Relaxed surfaces of Li3SiS (R-3m)

Miller indices refer to the conventional cell with roughly a = 4.0 Å, c = 34.1 Å. A slab's termination, or an adsorbate's site, needn't be the most stable one. Unless it was free, the lattice is the bulk crystal's, which may come from another functional.

A (0001) slab (6 Li, 2 S and 2 Si atoms), relaxed in r2SCAN:
10
Lattice="3.9494 0 0 -1.9747 3.4203 0 0 0 24.1531" pbc="T T F"
Li 0 0 7.155
S 0 2.28 7.846
Li 1.975 1.14 8.73
Li 0 2.28 10.299
Si 1.975 1.14 11.599
Si 0 0 12.554
Li 0 2.28 13.854
Li 0 0 15.423
S 0 2.28 16.307
Li 1.975 1.14 16.999

A (10-14) slab (24 Li, 8 S and 8 Si atoms), relaxed in r2SCAN:
40
Lattice="3.9494 0 0 0 12.5952 0 0 0 25.5307" pbc="T T F"
Li 0 6.071 7.002
Li 1.975 2.449 7.155
Li 0 11.4 7.255
Si 1.975 7.773 7.506
S 0 3.688 7.791
S 1.975 0.04 7.918
Si 0 8.613 8.517
Li 1.975 4.869 8.613
Li 0 1.293 8.715
Li 1.975 10.328 8.92
Li 1.975 7.257 10.169
Li 0 3.759 10.259
Li 1.975 0.203 10.394
Si 0 8.875 10.925
S 1.975 4.972 11.074
S 0 1.458 11.158
Si 1.975 10.173 11.553
Li 0 6.168 11.886
Li 1.975 2.64 11.968
Li 0 11.795 12.037
Li 0 8.442 13.494
Li 0 1.473 13.645
Li 1.975 5.002 13.562
Si 1.975 10.064 13.978
S 0 6.184 14.372
S 1.975 2.669 14.456
Si 0 11.362 14.606
Li 1.975 7.438 15.137
Li 0 3.883 15.272
Li 1.975 0.384 15.361
Li 1.975 9.909 16.611
Li 0 6.349 16.816
Li 1.975 2.773 16.918
Si 0 11.624 17.014
S 1.975 7.601 17.613
S 0 3.954 17.74
Si 1.975 12.464 18.024
Li 0 8.836 18.275
Li 1.975 5.193 18.375
Li 0 1.57 18.529

A (10-17) slab (24 Li, 8 S and 8 Si atoms), relaxed in r2SCAN:
40
Lattice="3.9494 0 0 -1.9747 14.1962 0 0 0 25.3808" pbc="T T F"
Li 0 11.752 7.1
S 1.975 13.17 7.447
Li 1.975 0.233 7.747
Li 0 7.046 8.02
Si 1.975 8.779 8.203
Li 1.975 3.776 8.893
Li 1.975 11.433 9.03
Si 0 9.669 9.132
S 0 5.031 9.35
Li 0 0.068 9.619
S 1.975 1.545 9.932
Li 1.975 6.393 9.904
Li 0 2.856 10.593
Li 1.975 8.931 10.984
Si 0 10.658 11.324
Li 0 13.765 11.427
Si 1.975 12.079 11.519
Li 0 5.565 11.752
S 1.975 6.915 12.354
Li 1.975 2.106 12.481
Li 0 8.244 12.9
S 0 3.436 13.027
Li 1.975 4.786 13.629
Si 1.975 12.468 13.862
Li 0 10.781 13.954
Si 0 13.889 14.057
Li 0 1.42 14.397
Li 1.975 7.494 14.788
S 0 8.805 15.449
Li 0 3.958 15.477
Li 1.975 10.283 15.761
S 1.975 5.32 16.031
Si 1.975 0.681 16.248
Li 1.975 13.113 16.351
Li 0 6.574 16.487
Si 0 1.572 17.178
Li 1.975 3.305 17.361
Li 0 10.118 17.633
S 1.975 11.377 17.934
Li 0 12.795 18.281
